Relaxed structures from a DFT study of the aqueous cleavage of the Mo-O bond of MoO2(OH)-OMoO2OH (a cluster model of MoO3) by NH2OH (by its O); 3 further explicit waters

They can include metastable forms and fragments. Learned potentials proposed many of the starting structures.

The reactants' complex (11 H, 2 Mo, 1 N and 11 O atoms, singlet), relaxed in B3LYP-D4 in a continuum of water:
25
pbc="F F F"
O -0.603 2.532 -0.477
Mo -0.398 2.476 1.255
O -0.66 4.05 1.915
O 1.228 1.957 1.621
O -1.642 1.262 2.012
Mo -2.043 -0.586 2.036
O -2.635 -1.081 0.475
O -0.591 -1.497 2.41
O -3.246 -0.898 3.232
O 1.55 0.618 -2.419
N 0.153 0.663 -2.326
O 2.361 0.122 0.067
O 1 -2.026 0.47
O -0.8 -1.794 -1.36
H -0.159 1.397 -1.629
H 2.003 0.829 0.677
H 1.885 0.443 -1.489
H -0.237 -0.273 -2.054
H -0.201 0.915 -3.257
H 1.593 -1.203 0.342
H 3.32 0.086 0.207
H 0.416 -1.844 1.293
H 0.343 -2.028 -0.312
H -1.571 -1.583 -0.768
H -1.067 -2.538 -1.923

The products' complex (11 H, 2 Mo, 1 N and 11 O atoms, singlet), relaxed in B3LYP-D4 in a continuum of water:
25
pbc="F F F"
O 0.145 -0.024 3.048
Mo 0.137 -1.577 2.261
O 0.152 -2.82 3.461
O -1.444 -1.701 1.185
O 1.544 -1.742 1.241
Mo -0.28 -1.021 -2.331
O -0.917 -2.318 -1.372
O -0.425 -1.418 -3.994
O -1.174 0.44 -1.976
O 1.627 -0.746 -1.989
N 2.199 -0.165 -0.857
O 0.751 2.199 -0.755
O -0.714 2.13 1.575
O -2.325 0.633 0.385
H -1.294 -2.046 0.26
H -1.961 0.603 -0.556
H 0.031 1.856 -1.323
H 3.215 -0.117 -1.016
H 1.81 0.808 -0.732
H 1.075 3.003 -1.192
H -0.074 2.281 0.84
H 1.998 -0.754 0.004
H -0.291 1.458 2.16
H -2.089 -0.275 0.767
H -1.696 1.315 0.905

An intermediate (11 H, 2 Mo, 1 N and 11 O atoms, singlet), relaxed in B3LYP-D4 in a continuum of water:
25
pbc="F F F"
O -0.499 -1.56 1.642
Mo 0.697 -0.386 2.161
O 0.819 -0.42 3.882
O 2.241 -0.786 1.473
O 0.174 1.349 1.6
Mo -0.348 2.443 0.165
O 0.748 2.417 -1.15
O -2.212 2.65 -0.245
O -0.128 3.98 0.873
O -1.008 0.467 -0.796
N -2.12 -0.191 -0.294
O 0.25 -3.163 -0.441
O 0.633 -1.076 -1.902
O 2.685 0.233 -1.074
H -1.84 -0.786 0.516
H -0.02 -2.682 0.381
H -2.632 3.448 0.119
H -2.825 0.505 0.005
H -2.545 -0.789 -1.018
H -0.086 -0.445 -1.474
H 1.051 -3.656 -0.203
H 0.558 -1.951 -1.375
H 1.519 -0.631 -1.641
H 2.236 1.101 -1.066
H 2.651 -0.073 -0.139

A reactant or product on its own (3 H, 1 Mo, 1 N and 4 O atoms, singlet), relaxed in B3LYP-D4 in a continuum of water:
9
pbc="F F F"
N 0.614 0.906 0.998
O 0.335 1.217 -0.343
Mo -0.358 -0.624 -0.073
O -1.746 -0.841 0.897
O 0.788 -1.872 0.153
O -0.979 -0.688 -1.864
H 1.623 0.877 1.189
H 0.107 1.516 1.651
H -0.384 -0.492 -2.608
